Relaxed structures from a DFT study of an O vacancy near the interface of SiO2 on Si(001)

They can include metastable forms and reference structures, such as a clean host or a free molecule. Learned potentials proposed many of the starting structures, and made any amorphous part.

A periodic cell (H6O85Si166), relaxed in r2SCAN:
257
Lattice="12.1738 0 0 0 12.1738 0 -0.3008 0.1299 29.8115" pbc="T T T"
O 5.978 6.067 0.091
O 3.816 1.413 0.184
O 10.387 10.208 0.316
Si 2.468 8.954 0.396
Si 2.271 0.943 0.527
Si 4.49 5.552 0.63
Si 11.716 7.718 0.592
Si 7.056 10.559 0.581
Si 5.299 1.928 0.682
Si 11.926 3.971 0.726
Si 7.46 6.625 0.664
O 9.745 0.428 0.754
Si 9.575 3.367 0.886
Si 2.326 10.998 1.662
Si 3.518 7.342 1.813
Si 10.863 9.529 1.773
Si 6.099 0.076 1.9
Si 1.123 2.463 1.924
Si 7.182 8.603 1.9
Si 12.097 5.929 1.981
Si 9.639 1.396 2.086
Si 4.831 3.74 2.061
Si 8.415 5.006 2.054
Si 0.485 10.436 3.099
Si 4.168 11.571 3.135
Si 5.322 8.014 3.227
Si 2.924 3.151 3.303
Si 1.767 6.659 3.253
Si 9.042 9.132 3.252
Si 7.818 0.69 3.374
Si 11.558 1.763 3.363
Si 6.644 4.295 3.408
Si 10.254 5.583 3.388
Si 1.11 8.576 4.507
Si 3.544 1.23 4.55
Si 10.87 3.667 4.644
Si 5.989 6.191 4.634
Si 4.75 9.813 4.613
Si 8.445 10.975 4.63
Si 2.364 4.927 4.709
Si 9.656 7.393 4.721
Si 12.117 12.122 4.678
Si 7.218 2.476 4.754
Si 2.918 9.175 5.948
Si 1.768 0.618 5.991
Si 5.341 1.84 5.997
Si 0.512 4.3 6.015
Si 4.199 5.54 6.03
Si 7.808 6.765 6.031
Si 11.52 7.994 5.998
Si 6.6 10.382 5.986
Si 10.26 11.568 6.017
Si 9.068 3.079 6.052
Si 1.14 2.461 7.35
Si 9.671 1.238 7.378
Si 4.783 3.683 7.363
Si 8.435 4.92 7.381
Si 12.094 6.141 7.358
Si 3.558 7.37 7.36
Si 7.205 8.576 7.393
Si 10.879 9.774 7.402
Si 2.351 10.98 7.363
Si 5.989 12.203 7.362
Si 7.825 0.648 8.719
Si 11.495 1.864 8.73
Si 2.959 3.083 8.722
Si 6.607 4.286 8.736
Si 10.271 5.532 8.73
Si 1.746 6.731 8.727
Si 0.529 10.405 8.748
Si 4.171 11.582 8.731
Si 5.385 7.953 8.751
Si 9.043 9.159 8.759
Si -0.074 0.063 10.11
Si 3.563 1.254 10.082
Si 7.237 2.472 10.099
Si 10.899 3.702 10.092
Si 2.373 4.905 10.096
Si 5.988 6.104 10.117
Si 9.639 7.315 10.121
Si 1.121 8.554 10.081
Si 4.782 9.777 10.107
Si 8.436 11.01 10.093
Si 5.395 1.856 11.437
Si 2.947 9.141 11.438
Si 1.748 0.667 11.477
Si 9.067 3.11 11.457
Si 0.569 4.283 11.463
Si 4.172 5.501 11.509
Si 7.818 6.686 11.498
Si 11.479 7.933 11.452
Si 6.61 10.408 11.455
Si 10.26 11.636 11.453
Si 5.999 0.062 12.827
Si 9.683 1.308 12.823
Si 4.81 3.646 12.847
Si -0.031 6.107 12.806
Si 7.19 8.557 12.78
Si 10.835 9.775 12.767
Si 2.333 10.966 12.768
Si 1.188 2.489 12.889
Si 8.453 4.87 12.913
Si 3.535 7.35 12.854
Si 8.991 9.205 14.116
Si 0.502 10.328 14.097
Si 4.143 11.559 14.132
Si 7.833 0.759 14.168
Si 11.501 1.908 14.218
Si 10.363 5.513 14.191
Si 5.381 7.982 14.165
Si 3.052 3.018 14.287
Si 6.588 4.229 14.278
Si 1.738 6.695 14.255
Si 9.72 7.407 15.433
Si 8.371 11.071 15.441
Si -0.095 12.158 15.431
Si 5.991 6.166 15.491
Si 3.593 1.108 15.634
Si 2.508 4.89 15.614
Si 1.053 8.544 15.568
Si 4.778 9.787 15.551
Si 10.941 3.717 15.653
Si 7.162 2.406 15.765
Si 7.952 6.599 16.666
Si 10.284 11.434 16.731
Si 1.781 0.11 16.823
Si 2.836 9.355 16.826
Si 6.442 10.934 16.784
Si 8.911 3.567 16.91
Si 11.248 8.453 16.896
Si 5.539 1.058 17.011
Si 0.702 4.313 16.968
Si 4.316 5.583 17.013
O 8.33 5.084 17.166
O 10.739 9.953 17.266
O 2.329 10.825 17.331
O 0.418 5.77 17.639
H 4.804 4.359 17.719
H 10.037 0.143 17.902
O 7.845 7.638 17.92
O 1.282 0.763 18.23
O 1.063 3.347 18.242
O 3.072 8.431 18.173
O 6.884 10.171 18.183
O 9.271 3.105 18.442
O 11.326 7.824 18.403
Si 4.146 7.3 18.66
Si 7.026 8.688 18.829
Si 11.744 6.349 18.885
O 5.535 8.087 18.984
Si 1.592 2.081 19.099
O 10.439 5.437 19.104
Si 4.628 1.336 19.232
O 3.207 2.169 19.312
Si 9.689 4.116 19.65
O 4.35 12.002 19.822
O 3.72 6.661 20.101
O 5.684 2.088 20.211
O 0.503 6.417 20.188
O 7.842 8.838 20.214
O 8.388 4.609 20.445
O 0.774 1.943 20.495
O 10.725 3.332 20.573
H 2.129 11.032 20.586
O 6.059 5.713 20.817
Si 3.47 11.385 21.058
O 8.056 1.476 21.221
O 10.611 0.816 21.33
Si 11.544 2.152 21.278
O 8.713 11.136 21.253
Si 4.667 6.332 21.384
H 2.135 8.511 21.354
Si 7.261 4.92 21.538
Si 6.578 2.022 21.561
Si 8.102 9.676 21.573
Si 0.568 6.929 21.714
O 4.151 10.049 21.671
Si 9.115 0.411 21.826
O 11.342 7.682 22.019
O 1.842 7.877 22.012
O 3.366 0.325 22.227
O 6.71 3.522 22.151
O 5.033 7.668 22.207
O 3.969 5.207 22.31
O 6.679 9.795 22.318
O 9.154 8.962 22.552
Si 5.195 9.225 22.587
O 5.876 1.059 22.668
O 0.703 5.636 22.67
O 11.82 2.639 22.798
O 7.806 5.839 22.758
Si 4.351 1.117 23.231
O 3.898 2.659 23.184
O 9.946 4.482 23.235
Si 10.403 8.207 23.215
O 8.986 0.462 23.454
Si 3.856 4.212 23.579
Si 10.997 3.463 23.924
Si 8.971 5.615 23.857
O 9.813 6.973 24.091
Si 1.052 5.274 24.201
O 11.29 9.135 24.215
O 4.943 9.425 24.185
O 2.427 4.455 24.282
O 11.328 0.202 24.466
O 4.276 0.431 24.701
Si 9.88 0.87 24.742
O 5.025 4.512 24.668
O 10.112 2.468 24.841
O -0.119 4.318 24.802
O 1.168 6.643 25.032
O 1.734 11.965 24.961
O 4.828 7.054 25.12
O 8.376 5.114 25.261
Si 5.437 8.515 25.438
O 7.066 8.555 25.569
Si 0.258 12.125 25.603
Si 4.943 5.62 25.846
Si 11.202 9.354 25.827
Si 3.114 12.261 25.773
O 9.614 9.402 26.111
O 9.306 0.362 26.163
O -0.21 10.719 26.304
Si 1.138 7.359 26.477
O 2.278 8.51 26.501
O 0.339 1.294 26.551
O 11.881 8.111 26.627
Si 8.091 9.255 26.618
O 2.93 1.387 26.731
Si 7.732 5.044 26.731
O 6.273 5.737 26.747
O 3.666 5.263 26.75
O 3.326 10.997 26.75
O 4.835 8.968 26.875
O 7.552 10.752 26.915
O 7.412 3.51 27.117
Si 3.34 9.465 27.258
Si 1.572 1.92 27.446
Si 8.431 12.024 27.44
O 1.757 3.541 27.601
O 1.386 6.199 27.599
Si 2.481 4.999 27.805
O 8.72 5.81 27.768
O 7.399 1.028 27.86
O 8.157 8.405 27.987
Si 7.31 2.544 28.402
Si 8.737 7.106 28.774
O 3.04 9.365 28.844
O 1.268 1.207 28.871
H -0.16 4.333 29.124
O 5.909 2.611 29.232
H 5.904 10.463 29.194
O 8.572 2.987 29.3
O 3.17 5.139 29.266
O 10.274 7.403 29.278
Si 8.961 11.441 29.703
O 0.674 8.468 29.785

A periodic cell (H6O85Si166), relaxed in r2SCAN:
257
Lattice="12.1738 0 0 0 12.1738 0 -0.3008 0.1299 29.8115" pbc="T T T"
O 5.984 6.061 0.095
O 3.822 1.408 0.189
O 10.395 10.205 0.319
Si 2.475 8.951 0.402
Si 2.277 0.938 0.531
Si 4.497 5.547 0.634
Si 11.724 7.714 0.596
Si 7.063 10.555 0.583
Si 5.305 1.923 0.687
Si 11.932 3.966 0.731
Si 7.467 6.619 0.666
O 9.752 0.424 0.757
Si 9.582 3.362 0.891
Si 2.331 10.993 1.668
Si 3.524 7.338 1.817
Si 10.869 9.525 1.776
Si 6.106 0.07 1.904
Si 1.129 2.458 1.929
Si 7.188 8.598 1.901
Si 12.103 5.925 1.986
Si 9.645 1.391 2.091
Si 4.836 3.735 2.065
Si 8.42 5.001 2.058
Si 0.49 10.431 3.104
Si 4.174 11.565 3.14
Si 5.329 8.009 3.231
Si 2.929 3.145 3.308
Si 1.773 6.654 3.257
Si 9.048 9.127 3.254
Si 7.824 0.684 3.378
Si 11.563 1.757 3.367
Si 6.65 4.289 3.411
Si 10.259 5.578 3.392
Si 1.115 8.57 4.511
Si 3.549 1.223 4.555
Si 10.875 3.661 4.648
Si 5.994 6.185 4.638
Si 4.755 9.807 4.617
Si 8.45 10.968 4.634
Si 2.368 4.921 4.713
Si 9.661 7.387 4.724
Si 12.121 12.115 4.683
Si 7.223 2.47 4.758
Si 1.773 0.611 5.995
Si 5.346 1.833 6.001
Si 0.517 4.294 6.019
Si 4.203 5.534 6.033
Si 7.813 6.758 6.034
Si 11.525 7.987 6.002
Si 2.924 9.168 5.952
Si 6.605 10.375 5.99
Si 10.265 11.561 6.021
Si 9.073 3.072 6.056
Si 9.675 1.231 7.382
Si 1.144 2.454 7.354
Si 4.786 3.676 7.367
Si 8.439 4.913 7.385
Si 12.098 6.134 7.362
Si 3.562 7.362 7.364
Si 7.209 8.569 7.397
Si 10.883 9.767 7.406
Si 2.356 10.973 7.367
Si 5.993 12.196 7.366
Si 7.83 0.64 8.723
Si 11.498 1.857 8.734
Si 2.963 3.076 8.725
Si 6.611 4.279 8.74
Si 10.275 5.524 8.734
Si 1.749 6.723 8.731
Si 4.175 11.575 8.735
Si 5.389 7.945 8.754
Si 9.047 9.15 8.763
Si 0.533 10.397 8.752
Si -0.071 0.055 10.114
Si 3.567 1.246 10.086
Si 7.24 2.464 10.102
Si 10.901 3.695 10.097
Si 2.375 4.898 10.1
Si 5.991 6.097 10.12
Si 9.642 7.307 10.126
Si 1.124 8.546 10.085
Si 4.785 9.768 10.111
Si 8.44 11.001 10.096
Si 5.399 1.848 11.44
Si 2.95 9.133 11.441
Si 1.751 0.659 11.481
Si 9.069 3.103 11.462
Si 0.572 4.275 11.468
Si 4.174 5.494 11.511
Si 7.82 6.679 11.502
Si 11.482 7.924 11.457
Si 6.613 10.398 11.458
Si 10.263 11.626 11.457
Si 9.685 1.298 12.824
Si 4.813 3.639 12.849
Si -0.028 6.098 12.813
Si 7.192 8.548 12.785
Si 10.838 9.766 12.772
Si 2.335 10.957 12.771
Si 6.002 12.226 12.828
Si 1.191 2.481 12.893
Si 8.453 4.863 12.918
Si 3.537 7.342 12.857
Si 8.993 9.194 14.122
Si 0.505 10.319 14.102
Si 4.146 11.551 14.134
Si 7.835 0.748 14.168
Si 11.502 1.896 14.219
Si 10.364 5.503 14.195
Si 5.382 7.974 14.17
Si 3.058 3.01 14.29
Si 6.587 4.224 14.284
Si 1.742 6.688 14.26
Si 9.723 7.397 15.44
Si 8.376 11.063 15.443
Si -0.093 12.149 15.434
Si 5.991 6.162 15.502
Si 3.597 1.099 15.635
Si 2.513 4.882 15.618
Si 1.056 8.536 15.575
Si 4.781 9.78 15.554
Si 10.938 3.703 15.653
Si 7.159 2.393 15.761
Si 7.956 6.589 16.675
Si 10.287 11.425 16.736
Si 1.785 0.104 16.824
Si 2.84 9.35 16.829
Si 6.447 10.926 16.786
Si 8.905 3.551 16.907
Si 11.251 8.444 16.903
Si 5.541 1.048 17.014
Si 0.701 4.301 16.96
Si 4.318 5.572 17.028
O 8.319 5.066 17.162
O 10.74 9.943 17.273
O 2.333 10.82 17.333
O 0.409 5.764 17.617
H 4.809 4.35 17.734
H 10.04 0.135 17.907
O 7.858 7.624 17.936
O 1.287 0.762 18.23
O 1.063 3.345 18.241
O 3.083 8.425 18.176
O 6.894 10.159 18.183
O 9.252 3.081 18.441
O 11.326 7.811 18.409
Si 4.157 7.301 18.669
Si 7.04 8.682 18.836
Si 11.727 6.322 18.867
O 5.549 8.077 18.991
Si 1.597 2.08 19.097
O 10.414 5.416 19.055
Si 4.628 1.331 19.234
O 3.212 2.174 19.307
Si 9.683 4.1 19.636
O 4.344 12.002 19.823
O 3.72 6.706 20.139
O 5.687 2.087 20.208
O 0.465 6.337 20.183
O 7.847 8.841 20.224
O 8.393 4.599 20.445
O 0.781 1.943 20.493
O 10.734 3.333 20.557
H 2.134 11.013 20.596
O 6.074 5.722 20.811
H 2.422 7.974 21.131
Si 3.469 11.376 21.064
O 8.061 1.484 21.224
O 10.614 0.823 21.329
Si 11.55 2.156 21.273
O 8.713 11.144 21.258
Si 4.697 6.338 21.401
Si 7.271 4.916 21.538
Si 6.579 2.021 21.559
Si 8.117 9.679 21.584
Si 0.558 6.926 21.68
O 4.199 10.068 21.677
Si 9.12 0.418 21.829
O 1.753 8.002 21.822
O 11.336 7.647 22.041
O 6.704 3.524 22.148
O 3.366 0.326 22.228
O 5.041 7.675 22.23
O 3.99 5.212 22.316
O 6.709 9.782 22.353
O 9.181 8.972 22.553
Si 5.214 9.236 22.606
O 5.879 1.057 22.666
O 0.756 5.652 22.658
O 11.827 2.65 22.789
O 7.809 5.836 22.759
Si 4.354 1.115 23.229
O 3.908 2.661 23.186
O 9.956 4.494 23.236
Si 10.41 8.201 23.229
O 8.996 0.475 23.457
Si 3.873 4.211 23.585
Si 11.01 3.474 23.92
Si 8.973 5.616 23.863
O 9.797 6.981 24.11
Si 1.075 5.287 24.192
O 11.306 9.124 24.224
O 4.952 9.429 24.202
O 2.446 4.463 24.288
O 11.337 0.204 24.469
O 4.283 0.433 24.702
Si 9.892 0.879 24.744
O 5.043 4.513 24.672
O 10.133 2.477 24.842
O -0.102 4.334 24.787
O 1.185 6.655 25.029
O 1.743 11.962 24.967
O 4.835 7.054 25.13
O 8.376 5.102 25.262
Si 5.447 8.515 25.451
O 7.076 8.551 25.579
Si 0.267 12.124 25.606
Si 11.214 9.351 25.834
Si 3.124 12.259 25.775
Si 4.954 5.618 25.853
O 9.626 9.399 26.117
O 9.315 0.373 26.166
O -0.201 10.719 26.308
Si 1.151 7.36 26.48
O 2.291 8.51 26.509
O 0.348 1.293 26.554
O 11.894 8.109 26.636
Si 8.103 9.254 26.624
O 2.939 1.384 26.736
Si 7.739 5.041 26.735
O 3.679 5.254 26.756
O 6.283 5.739 26.755
O 3.341 10.996 26.753
O 4.847 8.965 26.89
O 7.566 10.753 26.915
O 7.416 3.509 27.125
Si 3.351 9.466 27.266
Si 1.58 1.916 27.45
Si 8.442 12.026 27.441
O 1.765 3.537 27.605
O 1.397 6.195 27.597
Si 2.49 4.994 27.808
O 8.731 5.81 27.766
O 7.406 1.026 27.864
O 8.168 8.407 27.994
Si 7.316 2.541 28.408
Si 8.746 7.104 28.777
O 1.275 1.202 28.875
O 3.047 9.369 28.852
H -0.153 4.327 29.129
O 5.916 2.607 29.238
H 5.912 10.459 29.195
O 8.578 2.984 29.305
O 3.176 5.136 29.27
O 10.282 7.398 29.282
Si 8.969 11.438 29.704
O 0.682 8.464 29.789

A periodic cell (H6O85Si166), relaxed in HSE06:
257
Lattice="12.1738 0 0 0 12.1738 0 -0.3008 0.1299 29.8115" pbc="T T T"
O 0.974 8.345 0.01
O 5.982 6.08 0.124
O 3.822 1.405 0.229
Si 2.466 8.963 0.418
O 10.398 10.236 0.355
Si 2.276 0.945 0.559
Si 4.493 5.562 0.643
Si 11.714 7.728 0.62
Si 7.071 10.57 0.611
Si 5.305 1.925 0.71
Si 7.464 6.634 0.69
O 9.741 0.45 0.775
Si 11.924 3.975 0.767
Si 9.575 3.378 0.927
Si 2.327 11.001 1.691
Si 3.519 7.349 1.83
Si 10.866 9.539 1.8
Si 6.103 0.077 1.929
Si 7.186 8.612 1.925
Si 1.124 2.465 1.954
Si 12.095 5.938 2.009
Si 9.638 1.403 2.114
Si 4.83 3.747 2.073
Si 8.414 5.018 2.086
Si 0.488 10.438 3.125
Si 5.322 8.02 3.243
Si 4.17 11.571 3.157
Si 2.927 3.156 3.321
Si 1.77 6.664 3.271
Si 9.044 9.136 3.275
Si 7.819 0.692 3.399
Si 11.559 1.764 3.385
Si 6.641 4.299 3.425
Si 10.255 5.591 3.413
Si 1.112 8.578 4.525
Si 3.545 1.233 4.563
Si 5.987 6.195 4.647
Si 4.75 9.815 4.63
Si 8.445 10.976 4.649
Si 10.87 3.67 4.658
Si 2.364 4.931 4.723
Si 9.656 7.399 4.742
Si 12.115 12.122 4.698
Si 7.216 2.481 4.77
Si 1.769 0.621 6.002
Si 5.34 1.841 6.008
Si 0.512 4.302 6.024
Si 4.198 5.544 6.041
Si 7.805 6.767 6.042
Si 11.522 7.997 6.012
Si 2.918 9.176 5.962
Si 6.599 10.382 5.999
Si 10.259 11.569 6.032
Si 9.068 3.082 6.062
Si 5.987 0.031 7.369
Si 9.668 1.24 7.385
Si 1.138 2.463 7.356
Si 4.78 3.685 7.369
Si 8.433 4.923 7.388
Si 12.093 6.141 7.365
Si 3.556 7.371 7.369
Si 7.202 8.577 7.402
Si 10.878 9.775 7.413
Si 2.35 10.982 7.371
Si 7.823 0.649 8.722
Si 11.492 1.866 8.732
Si 2.957 3.084 8.724
Si 6.605 4.287 8.738
Si 10.269 5.532 8.732
Si 1.743 6.731 8.73
Si 4.169 11.584 8.734
Si 5.382 7.953 8.755
Si 9.041 9.157 8.763
Si 0.528 10.407 8.752
Si -0.078 0.066 10.109
Si 3.56 1.255 10.081
Si 7.234 2.473 10.098
Si 10.895 3.703 10.092
Si 2.369 4.904 10.095
Si 5.985 6.103 10.115
Si 9.636 7.313 10.121
Si 1.117 8.553 10.079
Si 4.779 9.777 10.105
Si 8.434 11.009 10.091
Si 5.392 1.857 11.431
Si 11.476 7.932 11.447
Si 2.943 9.14 11.431
Si 6.606 10.407 11.447
Si 10.256 11.636 11.447
Si 1.744 0.669 11.472
Si 9.062 3.11 11.453
Si 0.566 4.281 11.459
Si 4.167 5.5 11.502
Si 7.814 6.683 11.493
Si 5.997 0.062 12.815
Si 9.677 1.307 12.812
Si 4.804 3.646 12.838
Si -0.035 6.105 12.797
Si 3.53 7.348 12.841
Si 7.185 8.556 12.767
Si 10.831 9.774 12.756
Si 2.327 10.965 12.755
Si 1.184 2.489 12.884
Si 8.445 4.867 12.907
Si 5.375 7.981 14.147
Si 8.985 9.205 14.098
Si 0.499 10.324 14.083
Si 4.138 11.561 14.11
Si 7.827 0.758 14.155
Si 11.495 1.903 14.205
Si 10.357 5.508 14.176
Si 1.735 6.693 14.24
Si 3.05 3.018 14.278
Si 6.577 4.229 14.27
Si 9.714 7.406 15.409
Si 8.371 11.07 15.421
Si -0.1 12.152 15.414
Si 5.982 6.17 15.479
Si 4.773 9.79 15.521
Si 3.589 1.102 15.613
Si 10.929 3.71 15.635
Si 2.502 4.893 15.601
Si 1.052 8.541 15.551
Si 7.145 2.399 15.747
Si 7.948 6.601 16.645
Si 10.283 11.422 16.713
Si 1.779 0.102 16.801
Si 2.839 9.354 16.801
Si 6.436 10.933 16.752
Si 8.891 3.563 16.884
Si 0.693 4.302 16.942
Si 11.245 8.443 16.87
Si 5.526 1.045 16.996
Si 4.313 5.578 17.003
O 8.311 5.079 17.124
O 10.739 9.941 17.238
O 2.33 10.82 17.301
O 0.4 5.752 17.617
H 4.802 4.353 17.702
H 10.037 0.124 17.889
O 7.853 7.639 17.901
O 3.096 8.426 18.14
O 6.875 10.163 18.145
O 1.286 0.755 18.207
O 1.067 3.329 18.203
O 9.226 3.098 18.419
O 11.313 7.805 18.371
Si 4.162 7.304 18.644
Si 11.708 6.325 18.85
Si 7.037 8.693 18.805
O 10.397 5.42 19.041
O 5.554 8.074 18.965
Si 1.59 2.073 19.073
Si 4.612 1.314 19.227
O 3.203 2.166 19.29
Si 9.666 4.105 19.618
O 4.314 11.997 19.829
O 3.728 6.715 20.118
O 5.682 2.056 20.195
O 0.43 6.352 20.173
O 7.845 8.869 20.189
O 8.39 4.607 20.443
O 0.762 1.943 20.462
O 10.716 3.324 20.525
H 2.114 11.012 20.627
O 6.082 5.741 20.812
H 2.415 7.959 21.094
Si 3.452 11.381 21.083
O 8.044 1.47 21.237
Si 11.536 2.157 21.248
O 10.601 0.827 21.322
O 8.712 11.145 21.272
Si 4.696 6.346 21.386
Si 7.265 4.914 21.532
Si 6.562 2.011 21.552
Si 8.107 9.678 21.564
Si 0.543 6.956 21.66
O 4.19 10.083 21.702
Si 9.116 0.418 21.839
O 1.728 8.042 21.761
O 11.329 7.672 22.042
O 6.685 3.52 22.115
O 3.355 0.338 22.239
O 5.013 7.679 22.227
O 3.992 5.21 22.287
O 6.698 9.768 22.327
O 9.16 8.958 22.531
O 0.766 5.692 22.643
Si 5.207 9.235 22.609
O 5.86 1.07 22.672
O 11.815 2.661 22.759
O 7.796 5.808 22.771
Si 4.338 1.128 23.238
O 3.897 2.673 23.192
O 9.951 4.495 23.24
Si 10.389 8.207 23.223
O 9.009 0.484 23.466
Si 3.872 4.227 23.567
Si 11.016 3.479 23.903
Si 8.966 5.61 23.869
O 9.78 6.981 24.094
Si 1.078 5.311 24.17
O 11.267 9.132 24.227
O 4.969 9.424 24.207
O 2.449 4.494 24.264
O 11.342 0.215 24.49
O 5.039 4.538 24.65
O 4.267 0.452 24.713
Si 9.899 0.891 24.755
O 10.151 2.485 24.837
O -0.089 4.344 24.753
O 1.185 6.667 25.023
O 1.737 11.971 24.986
O 4.83 7.066 25.162
O 8.391 5.105 25.279
Si 5.444 8.526 25.472
O 7.069 8.569 25.617
Si 0.265 12.125 25.628
Si 11.203 9.349 25.837
Si 3.116 12.271 25.791
Si 4.952 5.618 25.852
O 9.623 9.394 26.146
O 9.319 0.394 26.178
O -0.209 10.714 26.309
Si 1.154 7.363 26.475
O 2.285 8.517 26.521
O 0.349 1.281 26.59
O 11.896 8.109 26.626
Si 7.744 5.049 26.747
O 6.283 5.729 26.745
Si 8.102 9.269 26.655
O 2.934 1.388 26.758
O 3.687 5.226 26.754
O 3.329 11.005 26.763
O 4.833 8.985 26.901
O 7.581 10.772 26.937
O 7.427 3.523 27.154
Si 3.337 9.478 27.278
Si 1.58 1.918 27.476
Si 8.455 12.046 27.458
O 1.765 3.538 27.628
O 1.409 6.193 27.581
Si 2.498 4.994 27.81
O 8.718 5.836 27.778
O 7.425 1.046 27.885
O 8.163 8.427 28.026
Si 7.321 2.555 28.435
Si 8.739 7.119 28.797
O 1.281 1.214 28.904
O 3.027 9.384 28.862
H -0.165 4.33 29.164
H 5.921 10.474 29.224
O 5.918 2.599 29.26
O 8.568 3.011 29.341
O 3.183 5.162 29.268
O 10.27 7.409 29.311
Si 8.972 11.458 29.729
